Relaxed structures: P-6m2 TaN(10-10) on Ia-3 In2O3(110)

9 cells of TaN(10-10) on 1 of In2O3(110), with [1-21-9] along [1-1-1]; the film is strained by +0.0% and −4.1% in the plane and +0.9% along its normal. The learned potential PET-MAD placed the film on the substrate, for up to three pairs of terminations. DFT then relaxed up to 6 Å on each side of the interface, with the rest of the substrate held and the rest of the film rigid, and the same atoms of each slab alone.

The interface (48 In, 45 N, 72 O and 45 Ta atoms), relaxed in r2SCAN+rVV10:
210
Lattice="8.7904 0 0 -2.9301 8.2877 0 0 0 48" pbc="T T F"
O 0.902 1.306 7.315
O 0.32 7.02 7.307
O 5.418 1.057 7.415
In 4.798 3.086 7.531
O 3.664 4.838 7.485
In 7.545 1.299 7.615
O 6.845 3.385 7.561
In 1.691 5.518 7.581
O 5 7.516 7.605
In -1.684 7.495 7.753
In 4.213 0.156 8.932
O 0.865 4.147 8.896
O 3.604 2.319 9.052
In 1.469 2.082 9.23
O 6.551 5.867 9.184
In 4.423 6.233 9.172
O 2.29 6.598 9.327
In -1.246 4.022 9.479
O 2.134 0.012 9.582
O -0.659 1.901 9.613
In 1.678 5.042 10.816
O 5.002 0.757 10.872
O 3.889 4.952 10.891
O 5.015 7.529 10.876
In -1.663 6.976 11.042
In 4.196 2.835 11.079
O 6.278 3.258 11.144
O 1.969 2.919 11.206
O -0.416 5.165 11.193
In 7.112 1.171 11.303
O -0.69 8.175 12.506
O 1.973 6.181 12.57
In 4.199 6.355 12.588
In 4.395 0 12.829
O -0.429 2.224 12.765
In -1.465 4.144 12.829
O 6.29 6.064 12.893
In 1.661 1.933 13.07
O 3.887 2.107 13.089
O 6.55 0.113 13.152
In -1.269 7.113 14.383
O 6.29 3.129 14.46
O -0.429 5.049 14.524
O 3.887 5.387 14.464
In 7.522 1.314 14.623
In 1.661 5.458 14.623
O 1.973 3.35 14.723
O 0.853 0.757 14.787
O 0.853 7.533 14.783
In 4.199 3.247 14.864
O 3.783 8.286 16.095
In 7.129 4.283 16.177
O -2.24 6.439 16.158
O 3.62 1.735 16.354
In 1.465 2.072 16.418
In 4.395 6.216 16.418
O -0.69 2.408 16.481
O 5.007 4.146 16.741
O 2.24 5.992 16.677
In 1.661 8.149 16.658
In 7.522 0.897 17.971
O 2.077 3.387 18.049
O 0.957 0.794 18.112
O -0.853 4.899 18.052
In 4.199 2.83 18.212
In -1.662 6.974 18.212
O 0.429 7.383 18.312
O 5.431 1.015 18.376
O 4.903 7.044 18.372
In 1.269 5.319 18.453
O 7.833 2.037 19.747
O 5.17 4.031 19.683
In 1.269 2.211 19.766
O 2.501 6.368 19.943
In 4.395 0 20.006
In -1.465 4.144 20.006
O 3.36 1.92 20.07
In 4.592 6.077 20.247
O 0.69 4.257 20.33
O -1.973 6.25 20.266
O 0.957 1.243 21.641
In 4.592 2.969 21.56
O 0.429 7.272 21.637
O 5.431 0.905 21.701
In 7.522 1.314 21.801
In 1.661 5.458 21.801
O 4.903 7.494 21.901
O 6.713 3.389 21.961
O 3.783 4.901 21.964
In -1.661 7.391 22.041
In 4.18 0.135 23.336
O 3.62 2.26 23.304
O 0.827 4.148 23.28
In 1.448 2.049 23.552
O 6.554 5.892 23.598
In 4.401 6.255 23.559
O 2.239 6.578 23.683
O 8.072 1.849 23.857
In -1.284 4.009 23.856
O -0.875 8.268 23.941
O 3.924 4.895 25.122
In 1.706 4.973 25.109
O 4.96 0.788 25.301
In 4.221 2.839 25.31
O 4.982 7.548 25.333
O 2.004 2.828 25.454
In -1.664 6.963 25.469
O 6.305 3.252 25.583
O -0.348 5.214 25.647
In 7.138 1.224 25.663
In 4.289 6.15 26.841
O -0.594 8.237 26.847
O 2.218 6.008 26.92
O -0.387 2.309 27.021
In 1.408 7.876 26.955
In 1.581 1.823 27.256
In -1.323 4.182 27.264
O 6.257 5.892 27.265
O 6.37 0.202 27.536
O 3.589 3.008 27.474
Ta 3.496 3.198 29.307
Ta 6.402 0.331 29.414
N 1.908 1.709 29.572
N -0.975 4.441 29.645
N 4.892 1.733 29.705
N 1.978 4.505 29.747
N 4.909 4.517 29.732
N 7.831 1.742 29.762
N 4.894 7.225 29.769
N -0.943 7.28 29.813
N 1.929 7.285 29.769
Ta 0.49 0.342 30.432
Ta 0.502 3.106 30.422
Ta 0.497 5.906 30.431
Ta 6.367 5.869 30.399
Ta 3.417 0.415 30.502
Ta 6.334 3.042 30.517
Ta 3.416 5.876 30.562
N 0.506 1.736 32.14
N 3.437 1.677 32.249
N 0.506 4.49 32.151
N 6.349 4.484 32.157
N -2.446 7.266 32.165
N 0.508 7.282 32.174
N 6.351 1.795 32.263
N 3.429 4.559 32.271
N 3.429 7.207 32.272
Ta 1.965 0.353 33.039
Ta 4.915 0.361 33.048
Ta 7.794 0.356 33.03
Ta -0.965 3.12 33.035
Ta 2 3.119 33.019
Ta 4.875 3.119 33.045
Ta -0.968 5.88 33.026
Ta 1.969 5.881 33.06
Ta 4.89 5.881 33.058
N 1.965 1.738 34.75
N 4.895 1.738 34.75
N 7.825 1.738 34.75
N -0.965 4.501 34.75
N 1.965 4.501 34.75
N 4.895 4.501 34.75
N -0.965 7.263 34.75
N 1.965 7.263 34.75
N 4.895 7.263 34.75
Ta 0.5 0.357 35.605
Ta 3.43 0.357 35.605
Ta 6.36 0.357 35.605
Ta 0.5 3.119 35.605
Ta 3.43 3.119 35.605
Ta 6.36 3.119 35.605
Ta 0.5 5.882 35.605
Ta 3.43 5.882 35.605
Ta 6.36 5.882 35.605
N 0.5 1.736 37.302
N 3.43 1.736 37.302
N 6.36 1.736 37.302
N 0.5 4.499 37.302
N 3.43 4.499 37.302
N 6.36 4.499 37.302
N -2.43 7.262 37.302
N 0.5 7.262 37.302
N 3.43 7.262 37.302
Ta 1.965 0.358 38.157
Ta 4.895 0.358 38.157
Ta 7.825 0.358 38.157
Ta -0.965 3.121 38.157
Ta 1.965 3.121 38.157
Ta 4.895 3.121 38.157
Ta -0.965 5.883 38.157
Ta 1.965 5.883 38.157
Ta 4.895 5.883 38.157
N 1.968 1.736 39.854
N 4.899 1.736 39.854
N 7.829 1.736 39.854
N -0.962 4.499 39.854
N 1.968 4.499 39.854
N 4.899 4.499 39.854
N -0.962 7.261 39.854
N 1.968 7.261 39.854
N 4.899 7.261 39.854
Ta 0.503 0.358 40.713
Ta 3.433 0.358 40.713
Ta 6.363 0.358 40.713
Ta 0.503 3.121 40.713
Ta 3.433 3.121 40.713
Ta 6.363 3.121 40.713
Ta 0.503 5.883 40.713
Ta 3.433 5.883 40.713
Ta 6.363 5.883 40.713

The strained slab of P-6m2 TaN(10-10) alone (45 N and 45 Ta atoms), relaxed in r2SCAN+rVV10:
90
Lattice="8.7904 0 0 -2.9301 8.2877 0 0 0 24" pbc="T T F"
N 1.965 1.755 6.535
N 4.895 1.755 6.535
N 7.825 1.755 6.535
N -0.966 4.518 6.535
N 1.965 4.518 6.535
N 4.895 4.518 6.535
N -0.966 7.28 6.535
N 1.965 7.28 6.535
N 4.895 7.28 6.535
Ta 0.5 0.374 7.158
Ta 3.43 0.374 7.158
Ta 6.36 0.374 7.158
Ta 0.5 3.136 7.158
Ta 3.43 3.136 7.158
Ta 6.36 3.136 7.158
Ta 0.5 5.899 7.158
Ta 3.43 5.899 7.158
Ta 6.36 5.899 7.158
N 0.5 1.755 8.911
N 3.43 1.755 8.911
N 6.36 1.755 8.911
N 0.5 4.518 8.911
N 3.43 4.518 8.911
N 6.36 4.518 8.911
N -2.43 7.28 8.911
N 0.5 7.28 8.911
N 3.43 7.28 8.911
Ta 1.965 0.374 9.772
Ta 4.895 0.374 9.772
Ta 7.825 0.374 9.772
Ta -0.966 3.136 9.772
Ta 1.965 3.136 9.772
Ta 4.895 3.136 9.772
Ta -0.966 5.899 9.772
Ta 1.965 5.899 9.772
Ta 4.895 5.899 9.772
N 1.965 1.755 11.489
N 4.895 1.755 11.489
N 7.825 1.755 11.489
N -0.966 4.518 11.489
N 1.965 4.518 11.489
N 4.895 4.518 11.489
N -0.966 7.28 11.489
N 1.965 7.28 11.489
N 4.895 7.28 11.489
Ta 0.5 0.374 12.344
Ta 3.43 0.374 12.344
Ta 6.36 0.374 12.344
Ta 0.5 3.136 12.344
Ta 3.43 3.136 12.344
Ta 6.36 3.136 12.344
Ta 0.5 5.899 12.344
Ta 3.43 5.899 12.344
Ta 6.36 5.899 12.344
N 0.5 1.753 14.042
N 3.43 1.753 14.042
N 6.36 1.753 14.042
N 0.5 4.516 14.042
N 3.43 4.516 14.042
N 6.36 4.516 14.042
N -2.43 7.279 14.042
N 0.5 7.279 14.042
N 3.43 7.279 14.042
Ta 1.965 0.375 14.896
Ta 4.895 0.375 14.896
Ta 7.825 0.375 14.896
Ta -0.965 3.138 14.896
Ta 1.965 3.138 14.896
Ta 4.895 3.138 14.896
Ta -0.965 5.9 14.896
Ta 1.965 5.9 14.896
Ta 4.895 5.9 14.896
N 1.968 1.753 16.593
N 4.898 1.753 16.593
N 7.829 1.753 16.593
N -0.962 4.516 16.593
N 1.968 4.516 16.593
N 4.898 4.516 16.593
N -0.962 7.278 16.593
N 1.968 7.278 16.593
N 4.898 7.278 16.593
Ta 0.503 0.375 17.452
Ta 3.433 0.375 17.452
Ta 6.363 0.375 17.452
Ta 0.503 3.138 17.452
Ta 3.433 3.138 17.452
Ta 6.363 3.138 17.452
Ta 0.503 5.9 17.452
Ta 3.433 5.9 17.452
Ta 6.363 5.9 17.452
